Relaxed crystal structures

Na2Mg5B4N8 (C222), relaxed in r2SCAN:
{"group": "C222", "cell": {"a": 9.019, "b": 5.607, "c": 11.253}, "sites": [["Mg", "2a", 0, 0, 0], ["Mg", "4i", 0, 0, 0.2473], ["Mg", "4j", 0, 0.5, 0.2207], ["Na", "2c", 0.5, 0, 0.5], ["Na", "2d", 0, 0, 0.5], ["B", "4k", 0.25, 0.25, 0.1251], ["B", "4k", 0.25, 0.25, 0.657], ["N", "8l", 0.1033, 0.2188, 0.1274], ["N", "8l", 0.1018, 0.7396, 0.3429]]}

K2Mg5B4N8 (C2/c), relaxed in r2SCAN:
{"group": "C2/c", "cell": {"a": 9.275, "b": 5.56, "c": 22.9, "beta": 95.9}, "sites": [["Mg", "4e", 0, 0.7862, 0.25], ["Mg", "8f", 0.0159, 0.7906, 0.3717], ["Mg", "8f", 0.0121, 0.2852, 0.3534], ["K", "8f", 0.3288, 0.0136, 0.4609], ["B", "8f", 0.2585, 0.0387, 0.3101], ["B", "8f", 0.263, 0.5332, 0.4091], ["N", "8f", 0.1174, 1.0023, 0.3143], ["N", "8f", 0.4008, 0.0728, 0.3097], ["N", "8f", 0.1219, 0.516, 0.4167], ["N", "8f", 0.4043, 0.5566, 0.4058]]}

Rb2Mg5B4N8 (C2/c), relaxed in r2SCAN:
{"group": "C2/c", "cell": {"a": 9.254, "b": 5.595, "c": 23.508, "beta": 96.18}, "sites": [["Mg", "4e", 0, 0.7724, 0.25], ["Mg", "8f", 0.0206, 0.7751, 0.3685], ["Mg", "8f", 0.0167, 0.2718, 0.3514], ["Rb", "8f", 0.3186, 0.0115, 0.46], ["B", "8f", 0.2607, 0.0241, 0.3086], ["B", "8f", 0.2721, 0.5209, 0.4053], ["N", "8f", 0.1192, -0.0118, 0.3122], ["N", "8f", 0.4035, 0.0582, 0.3087], ["N", "8f", 0.1304, 0.5039, 0.4117], ["N", "8f", 0.4147, 0.5415, 0.4038]]}

Cs2Mg5B4N8 (C2/c), relaxed in r2SCAN:
{"group": "C2/c", "cell": {"a": 9.243, "b": 5.64, "c": 24.399, "beta": 96.33}, "sites": [["Mg", "4e", 0, 0.7589, 0.25], ["Mg", "8f", 0.0254, 0.7603, 0.3641], ["Mg", "8f", 0.0215, 0.2587, 0.3479], ["Cs", "8f", 0.313, 0.0044, 0.4579], ["B", "8f", 0.263, 0.0099, 0.3064], ["B", "8f", 0.2808, 0.5084, 0.3997], ["N", "8f", 0.121, 0.9743, 0.3093], ["N", "8f", 0.4062, 0.0443, 0.3071], ["N", "8f", 0.1385, 0.4916, 0.4047], ["N", "8f", 0.4243, 0.5271, 0.3997]]}

CsMg4B3N6 (P-1), relaxed in r2SCAN:
{"group": "P-1", "cell": {"a": 5.36, "b": 5.437, "c": 17.266, "alpha": 93.97, "beta": 93.6, "gamma": 62.56}, "sites": [["Mg", "2i", 0.2475, 0.7469, 0.9793], ["Mg", "2i", 0.2687, 0.7708, 0.1459], ["Mg", "2i", 0.2844, 0.7911, 0.3068], ["Mg", "2i", 0.7836, 0.2866, 0.2852], ["Cs", "2i", 0.3165, 0.3177, 0.4406], ["B", "2i", 0.7583, 0.7605, 0.066], ["B", "2i", 0.2784, 0.281, 0.2258], ["B", "2i", 0.7878, 0.793, 0.3579], ["N", "2i", 0.5739, 0.659, 0.0647], ["N", "2i", 0.9424, 0.8614, 0.0645], ["N", "2i", 0.1723, 0.1028, 0.2296], ["N", "2i", 0.3859, 0.4596, 0.227], ["N", "2i", 0.6641, 0.6313, 0.3647], ["N", "2i", 0.9102, 0.9574, 0.3582]]}

CsMg4B3N6 (P21/c), relaxed in r2SCAN:
{"group": "P2_1/a", "cell": {"a": 9.313, "b": 5.606, "c": 17.195, "beta": 94.55}, "sites": [["Mg", "4e", 0.9969, 0.7499, 0.9778], ["Mg", "4e", 0.0192, 0.7503, 0.1457], ["Mg", "4e", 0.036, 0.7526, 0.3075], ["Mg", "4e", 0.0333, 0.2506, 0.284], ["Cs", "4e", 0.318, 1.0051, 0.4406], ["B", "4e", 0.2588, 0.542, 0.0651], ["B", "4e", 0.2786, 0.9689, 0.2264], ["B", "4e", 0.2877, 0.4887, 0.3573], ["N", "4e", 0.1155, 0.5454, 0.0646], ["N", "4e", 0.4017, 0.5448, 0.0636], ["N", "4e", 0.1357, 0.9676, 0.2298], ["N", "4e", 0.4222, 0.9659, 0.2269], ["N", "4e", 0.1459, 0.485, 0.3649], ["N", "4e", 0.4304, 0.4811, 0.3571]]}

CsMg4B3N6 (Immm), relaxed in r2SCAN:
{"group": "Immm", "cell": {"a": 11.408, "b": 10.209, "c": 3.591}, "sites": [["Cs", "2b", 0, 0.5, 0.5], ["Mg", "8n", 0.1669, 0.184, 0], ["B", "2a", 0, 0, 0], ["B", "4f", 0.2398, 0.5, 0], ["N", "4g", 0, 0.1313, 0], ["N", "8n", 0.2371, 0.3698, 0]]}

CsMg4B3N6 (C2/m), relaxed in r2SCAN:
{"group": "C2/m", "cell": {"a": 10.802, "b": 11.476, "c": 7.155, "beta": 109.33}, "sites": [["Cs", "4i", 0.0727, 0, 0.2875], ["Mg", "8j", 0.1815, 0.3326, 0.8441], ["Mg", "8j", 0.184, 0.3326, 0.3383], ["B", "4g", 0, 0.2372, 0], ["B", "4h", 0, 0.2398, 0.5], ["B", "4i", 0.4981, 0, 0.7428], ["N", "4i", 0.3663, 0, 0.6772], ["N", "4i", 0.3703, 0, 0.1905], ["N", "8j", 0.1305, 0.2366, 0.0656], ["N", "8j", 0.1306, 0.2389, 0.5649]]}
